Relaxed structures from a DFT study of these cases:
- rutile TiO2 with 1 La for Ti and 1 Ta for Ti in 8 formula units; lowest arrangement found, stress-free
- anatase TiO2 with 1 La for Ti and 1 Ta for Ti in 8 formula units; lowest arrangement found, stress-free
- α-PbO2-type TiO2 with 1 La for Ti and 1 Ta for Ti in 8 formula units; lowest arrangement found, stress-free

They can include metastable forms, forms that only their symmetry keeps from distorting, and reference structures, such as a clean host or a free molecule. Many lattices were held, and may come from another functional. Learned potentials proposed many of the starting structures, and made any amorphous part.

A crystal, started in the rutile structure (1 La, 16 O, 1 Ta and 6 Ti atoms), loosely relaxed in PBEsol with the lattice free:
24
Lattice="4.5836 4.553 0.0072 5.2609 -5.2312 -0.0607 -4.8866 0.294 -6.0512" pbc="T T T"
Ti 0.178 -0.139 -5.917
O 1.335 1.355 -5.771
O -1.256 -1.436 -5.627
Ti 3.045 -3.08 -4.754
O 4.057 0.501 -4.619
O -0.958 0.896 -4.586
O 0.816 3.842 -4.491
O 0.92 -0.857 -4.362
Ti 2.025 2.52 -4.4
O 3.785 -1.893 -3.479
O 1.836 -3.607 -3.358
Ta 4.938 -0.323 -3.194
Ti 0.019 -0.054 -2.999
O 1.311 1.478 -2.899
O 3.101 3.203 -2.881
O 4.052 0.168 -1.58
O 4.258 -4.239 -1.529
La 2.602 -2.286 -1.545
O 0.781 -0.817 -1.503
Ti 1.975 2.574 -1.451
O 5.976 -1.354 -1.424
Ti 5.071 -5.067 -0.216
O 1.418 1.365 -0.052
O 3.197 3.105 -0.051

A crystal, started in the rutile structure (1 La, 16 O, 1 Ta and 6 Ti atoms), loosely relaxed in PBEsol with the lattice free:
24
Lattice="4.5577 4.5367 -0.0013 5.3165 -5.2971 0.1111 -5.0091 0.4541 -6.1316" pbc="T T T"
O -1.336 -1.45 -5.978
O 1.448 1.357 -5.962
O 0.393 4.505 -4.682
La 2.609 -2.886 -4.564
O -0.889 0.91 -4.599
O 0.94 -0.949 -4.488
Ti 2.555 1.999 -4.546
O 3.794 0.719 -4.365
Ta 0.078 -0.055 -3.116
O 1.305 1.527 -3.123
O 3.056 3.234 -3.124
Ti 4.756 -0.243 -2.896
O 3.598 -1.724 -2.706
O 1.624 -3.477 -2.561
O 4.181 -4.257 -1.57
Ti 1.822 2.775 -1.641
O 5.875 -1.267 -1.515
O 0.815 -0.81 -1.508
Ti 2.968 -2.951 -1.369
O 4.004 0.486 -1.291
O 6.387 -3.732 -0.328
O 8.348 -1.96 -0.206
Ti -0.017 -0.005 -0.083
Ti 4.896 -0.327 0.024

A crystal, started in the rutile structure (1 La, 16 O, 1 Ta and 6 Ti atoms), relaxed in PBEsol with the lattice free:
24
Lattice="4.5456 4.5608 -0.0108 5.3544 -5.3717 -0.0999 -4.8777 0.3474 -6.0345" pbc="T T T"
Ti 0.042 -0.101 -5.789
O 1.256 1.408 -5.726
O -1.555 -1.194 -5.581
O 4.114 0.434 -4.798
Ti 3.043 -3.14 -4.736
O -1.011 1.047 -4.469
O 0.824 -0.927 -4.443
Ti 1.784 2.625 -4.382
O 0.514 3.892 -4.429
O 3.52 -1.781 -3.472
O 1.841 -3.762 -3.32
Ta 4.824 -0.334 -3.158
Ti 0.09 -0.195 -2.858
O 1.291 1.41 -2.912
O 3.009 3.197 -2.917
O 3.822 0.721 -1.825
O 4.472 -4.585 -1.557
Ti 2.532 1.947 -1.571
O 0.93 -1.017 -1.535
La 2.969 -2.769 -1.435
O 5.317 -1.261 -1.432
Ti 9.816 -0.83 -0.146
O 1.488 1.222 -0.062
O 3.201 3.006 -0.08

A crystal, started in the rutile structure (1 La, 16 O, 1 Ta and 6 Ti atoms), relaxed in r2SCAN+rVV10 with the lattice free:
24
Lattice="4.5673 4.5797 -0.0078 5.1761 -5.1908 -0.0615 -4.826 0.27 -6.0986" pbc="T T T"
Ti 0.082 -0.134 -5.845
O 1.249 1.397 -5.753
O -1.504 -1.241 -5.636
Ti 2.885 -2.978 -4.752
O 3.983 0.557 -4.773
O 0.85 -0.939 -4.464
O -1.009 0.999 -4.51
O 0.6 3.862 -4.502
Ti 1.868 2.584 -4.424
O 3.455 -1.672 -3.474
O 1.68 -3.613 -3.359
Ta 4.752 -0.236 -3.15
Ti 0.058 -0.174 -2.899
O 1.281 1.421 -2.936
O 3.035 3.199 -2.934
O 3.745 0.74 -1.751
Ti 2.46 2.005 -1.556
O 4.273 -4.403 -1.534
La 2.756 -2.615 -1.46
O 5.382 -1.143 -1.453
O 0.881 -0.979 -1.539
Ti 9.615 -0.595 -0.093
O 1.438 1.273 -0.056
O 3.178 3.054 -0.072

A crystal, started in the rutile structure (1 La, 16 O, 1 Ta and 6 Ti atoms), relaxed in LDA with the lattice free:
24
Lattice="4.5349 4.5506 -0.0085 5.0983 -5.1171 -0.0776 -4.7613 0.2391 -6.0221" pbc="T T T"
Ti 0.096 -0.142 -5.801
O 1.266 1.371 -5.703
O -1.476 -1.236 -5.558
Ti 2.843 -2.939 -4.706
O 3.937 0.58 -4.728
O -0.969 0.974 -4.454
O 0.612 3.819 -4.452
O 0.855 -0.942 -4.415
Ti 1.871 2.542 -4.374
O 3.406 -1.636 -3.459
O 1.667 -3.572 -3.317
Ta 4.703 -0.209 -3.125
Ti 0.051 -0.174 -2.883
O 1.28 1.395 -2.903
O 3.026 3.166 -2.9
O 3.717 0.731 -1.696
O 4.195 -4.337 -1.551
La 2.733 -2.541 -1.454
O 0.87 -0.964 -1.504
Ti 2.431 1.995 -1.529
O 5.308 -1.163 -1.45
Ti 9.505 -0.557 -0.12
O 1.414 1.272 -0.052
O 3.145 3.047 -0.072

A crystal, started in the columbite structure (1 La, 16 O, 1 Ta and 6 Ti atoms), loosely relaxed in PBEsol with the lattice free:
24
Lattice="-0.1174 -0.0688 5.0011 4.6599 5.5168 -0.1846 -4.6985 5.5469 0.0315" pbc="T T T"
O 3.567 4.941 -0.102
O -1.437 7.78 0.416
O -1.206 4.912 0.473
O -1.209 2.146 0.819
Ti 0.12 0.927 1.168
Ti -2.33 3.727 1.334
Ta 2.397 4.004 1.252
Ti -0.209 6.598 1.296
O 0.976 7.821 1.901
O 1.226 2.172 2.076
O -3.528 4.947 2.135
O 3.531 5.535 2.181
O 0.999 4.971 2.269
O -1.386 8.79 2.864
O -1.338 3.518 2.989
O -1.199 6.211 3.01
Ti 0.054 9.94 3.499
La 2.367 6.941 3.581
Ti -2.469 7.322 3.714
Ti -0.183 4.577 3.904
O -3.903 6.227 4.467
O 1.15 8.961 4.513
O 1.125 3.452 4.668
O 0.719 6.046 4.862

A crystal, started in the columbite structure (LaTaTi6O16), relaxed in PBEsol with the lattice free:
{"group": "C2", "cell": {"a": 9.289, "b": 10.967, "c": 5.027, "beta": 93.76}, "sites": [["La", "2a", 0, 0.3786, 0], ["O", "4c", 0.1073, 0.9543, 0.3395], ["O", "4c", 0.1137, 0.0566, 0.8231], ["O", "4c", 0.1146, 0.5655, 0.8374], ["O", "4c", 0.1197, 0.7007, 0.3398], ["O", "4c", 0.1313, 0.2692, 0.7028], ["O", "4c", 0.1314, 0.4558, 0.3777], ["O", "4c", 0.1379, 0.2011, 0.2519], ["O", "4c", 0.1482, 0.8193, 0.871], ["Ta", "2b", 0, 0.1241, 0.5], ["Ti", "2a", 0, 0.9229, 0], ["Ti", "2b", 0, 0.5864, 0.5], ["Ti", "4c", 0.2321, 0.841, 0.5282], ["Ti", "4c", 0.235, 0.6616, 0.037]]}

A crystal, started in the columbite structure (LaTaTi6O16), loosely relaxed in r2SCAN+rVV10 with the lattice free:
{"group": "C2", "cell": {"a": 9.282, "b": 10.999, "c": 5.037, "beta": 93.65}, "sites": [["La", "2a", 0, 0.3791, 0], ["O", "4c", 0.1079, 0.9536, 0.3382], ["O", "4c", 0.114, 0.0567, 0.8211], ["O", "4c", 0.1152, 0.5661, 0.8371], ["O", "4c", 0.1194, 0.7004, 0.3401], ["O", "4c", 0.1319, 0.4559, 0.378], ["O", "4c", 0.1322, 0.2695, 0.7037], ["O", "4c", 0.1375, 0.2003, 0.2528], ["O", "4c", 0.1477, 0.8192, 0.8707], ["Ta", "2b", 0, 0.1239, 0.5], ["Ti", "2a", 0, 0.923, 0], ["Ti", "2b", 0, 0.5865, 0.5], ["Ti", "4c", 0.232, 0.8414, 0.527], ["Ti", "4c", 0.235, 0.6617, 0.0364]]}

A crystal, started in the columbite structure (LaTaTi6O16), loosely relaxed in LDA with the lattice free:
{"group": "C2", "cell": {"a": 9.217, "b": 10.848, "c": 4.994, "beta": 93.84}, "sites": [["La", "2a", 0, 0.378, 0], ["O", "4c", 0.107, 0.9555, 0.3412], ["O", "4c", 0.1139, 0.056, 0.8258], ["O", "4c", 0.1141, 0.5648, 0.8372], ["O", "4c", 0.1188, 0.7025, 0.3392], ["O", "4c", 0.1306, 0.2681, 0.7], ["O", "4c", 0.1317, 0.4568, 0.3779], ["O", "4c", 0.1386, 0.2016, 0.2502], ["O", "4c", 0.1488, 0.8192, 0.8722], ["Ta", "2b", 0, 0.1233, 0.5], ["Ti", "2a", 0, 0.9234, 0], ["Ti", "2b", 0, 0.5854, 0.5], ["Ti", "4c", 0.2315, 0.84, 0.5295], ["Ti", "4c", 0.2344, 0.6615, 0.0383]]}
